Relaxed structures: Im-3m W(110) on Pnma Bi2S3(100)

12 cells of W(110) on 2 of Bi2S3(100), with [1-12] along [010]; the film is strained by +3.0% and +1.5% in the plane and −1.6% along its normal. The learned potential PET-MAD placed the film on the substrate, for up to three pairs of terminations. DFT then relaxed up to 6 Å on each side of the interface, with the rest of the substrate held and the rest of the film rigid, and the same atoms of each slab alone.

The interface (Bi32S48W72), relaxed in r2SCAN+rVV10:
152
Lattice="7.9724 0 0 0 11.1017 0 0 0 50.4" pbc="T T F"
S 0.989 2.112 7.61
S 4.975 2.112 7.61
Bi 2.981 0.486 8.368
Bi 6.967 0.486 8.368
S 2.98 5.05 8.568
S 6.966 5.05 8.568
S 0.99 9.658 9.588
S 4.976 9.658 9.588
Bi 0.987 3.841 9.782
Bi 4.973 3.841 9.782
Bi 2.984 7.551 10.356
Bi 6.97 7.551 10.356
S 2.982 1.465 10.712
S 6.968 1.465 10.712
S 0.989 6.193 11.537
S 4.975 6.193 11.537
Bi 0.99 10.809 11.943
Bi 4.976 10.809 11.943
S 2.984 9.006 12.587
S 6.97 9.006 12.587
S 0.997 3.408 13.401
S 4.983 3.408 13.401
Bi 2.99 5.189 14.015
Bi 6.976 5.189 14.015
S 2.99 0.631 14.451
S 6.976 0.631 14.451
S 0.997 6.979 15.283
S 4.983 6.979 15.283
Bi 0.997 1.936 15.674
Bi 4.983 1.936 15.674
Bi 2.99 9.166 16.006
Bi 6.976 9.166 16.006
S 2.99 4.123 16.397
S 6.976 4.123 16.397
S 0.997 10.471 17.228
S 4.983 10.471 17.228
Bi 0.997 5.913 17.665
Bi 4.983 5.913 17.665
S 2.99 7.694 18.278
S 6.976 7.694 18.278
S 0.997 2.143 19.091
S 4.983 2.143 19.091
Bi 2.99 0.362 19.704
Bi 6.976 0.362 19.704
S 2.99 4.92 20.141
S 6.976 4.92 20.141
S 0.997 9.674 20.973
S 4.983 9.674 20.973
Bi 0.997 3.615 21.364
Bi 4.983 3.615 21.364
Bi 2.99 7.487 21.695
Bi 6.976 7.487 21.695
S 2.99 1.428 22.086
S 6.976 1.428 22.086
S 0.997 6.182 22.918
S 4.983 6.182 22.918
Bi 0.997 10.739 23.355
Bi 4.983 10.739 23.355
S 2.99 8.958 23.968
S 6.976 8.958 23.968
S 0.682 3.396 24.688
S 4.724 3.437 24.777
Bi 6.628 5.165 25.339
Bi 2.669 5.404 25.544
S 2.727 0.554 25.855
S 6.55 0.386 26.133
S 1.067 7.395 26.649
S 4.741 6.776 26.811
Bi 3.12 8.81 26.781
Bi 0.673 2.055 26.902
Bi 4.713 1.989 26.968
S 6.763 3.971 27.646
S 2.442 4.106 27.695
Bi 7.703 6.252 29.513
Bi 4.654 5.042 29.575
Bi 7.665 9.502 29.624
S 4.417 10.903 30.134
S 7.125 1.745 30.153
S 2.807 7.879 30.151
S 2.415 2.61 30.254
W 6.24 0.122 31.797
W 3.622 9.397 31.85
W 3.506 1.087 31.935
W 0.846 1.931 31.909
W 6.185 2.99 31.928
W 0.947 4.785 31.922
W 1.007 7.568 31.852
W 6.278 8.404 31.918
W 3.574 3.841 31.957
W 6.258 5.701 31.98
W 3.646 6.588 31.963
W 0.974 10.331 32.002
W 7.564 9.384 34.049
W 2.275 0.141 34.103
W 7.553 1.059 34.106
W 4.92 1.981 34.063
W 2.265 2.911 34.122
W 7.591 3.833 34.068
W 4.925 4.777 34.143
W 2.247 5.685 34.074
W 7.581 6.614 34.1
W 4.914 7.56 34.09
W 2.261 8.451 34.093
W 4.916 10.318 34.078
W 6.251 0.135 36.272
W 3.591 1.063 36.294
W 0.924 1.98 36.287
W 6.249 2.916 36.295
W 3.586 3.841 36.291
W 0.931 4.763 36.294
W 6.256 5.692 36.284
W 3.588 6.623 36.295
W 0.933 7.548 36.278
W 6.251 8.468 36.29
W 3.594 9.397 36.287
W 0.929 10.307 36.297
W 2.261 0.139 38.484
W 7.576 1.064 38.484
W 4.918 1.989 38.484
W 2.261 2.914 38.484
W 7.576 3.84 38.484
W 4.918 4.765 38.484
W 2.261 5.69 38.484
W 7.576 6.615 38.484
W 4.918 7.54 38.484
W 2.261 8.465 38.484
W 7.576 9.39 38.484
W 4.918 10.316 38.484
W 6.25 0.14 40.68
W 3.593 1.065 40.68
W 0.936 1.99 40.68
W 6.25 2.915 40.68
W 3.593 3.84 40.68
W 0.936 4.765 40.68
W 6.25 5.69 40.68
W 3.593 6.616 40.68
W 0.936 7.541 40.68
W 6.25 8.466 40.68
W 3.593 9.391 40.68
W 0.936 10.316 40.68
W 2.267 0.139 42.787
W 7.582 1.064 42.787
W 4.925 1.989 42.787
W 2.267 2.915 42.787
W 7.582 3.84 42.787
W 4.925 4.765 42.787
W 2.267 5.69 42.787
W 7.582 6.615 42.787
W 4.925 7.54 42.787
W 2.267 8.465 42.787
W 7.582 9.391 42.787
W 4.925 10.316 42.787

The strained slab of Im-3m W(110) alone (W72), relaxed in r2SCAN+rVV10:
72
Lattice="7.9724 0 0 0 11.1017 0 0 0 24" pbc="T T F"
W 6.262 0.142 6.59
W 3.605 1.067 6.591
W 0.947 1.993 6.591
W 6.262 2.918 6.59
W 3.604 3.843 6.59
W 0.947 4.768 6.59
W 6.262 5.693 6.59
W 3.605 6.618 6.591
W 0.947 7.544 6.59
W 6.262 8.469 6.59
W 3.605 9.394 6.59
W 0.947 10.319 6.59
W 2.276 0.141 8.695
W 7.59 1.067 8.695
W 4.933 1.992 8.695
W 2.275 2.917 8.695
W 7.59 3.842 8.695
W 4.933 4.767 8.695
W 2.275 5.692 8.694
W 7.59 6.617 8.695
W 4.933 7.543 8.695
W 2.275 8.468 8.695
W 7.59 9.393 8.695
W 4.933 10.318 8.695
W 6.261 0.141 10.915
W 3.604 1.067 10.915
W 0.946 1.992 10.915
W 6.261 2.917 10.915
W 3.604 3.842 10.915
W 0.946 4.767 10.915
W 6.261 5.692 10.915
W 3.604 6.617 10.915
W 0.946 7.543 10.915
W 6.261 8.468 10.915
W 3.604 9.393 10.915
W 0.946 10.318 10.915
W 2.275 0.141 13.101
W 7.589 1.067 13.101
W 4.932 1.992 13.101
W 2.275 2.917 13.101
W 7.589 3.842 13.101
W 4.932 4.767 13.101
W 2.275 5.692 13.101
W 7.589 6.618 13.101
W 4.932 7.543 13.101
W 2.275 8.468 13.101
W 7.589 9.393 13.101
W 4.932 10.318 13.101
W 6.264 0.142 15.297
W 3.607 1.067 15.297
W 0.949 1.992 15.297
W 6.264 2.918 15.297
W 3.607 3.843 15.297
W 0.949 4.768 15.297
W 6.264 5.693 15.297
W 3.607 6.618 15.297
W 0.949 7.543 15.297
W 6.264 8.468 15.297
W 3.607 9.394 15.297
W 0.949 10.319 15.297
W 2.281 0.142 17.404
W 7.596 1.067 17.404
W 4.939 1.992 17.404
W 2.281 2.917 17.404
W 7.596 3.842 17.404
W 4.939 4.767 17.404
W 2.281 5.693 17.404
W 7.596 6.618 17.404
W 4.939 7.543 17.404
W 2.281 8.468 17.404
W 7.596 9.393 17.404
W 4.939 10.318 17.404
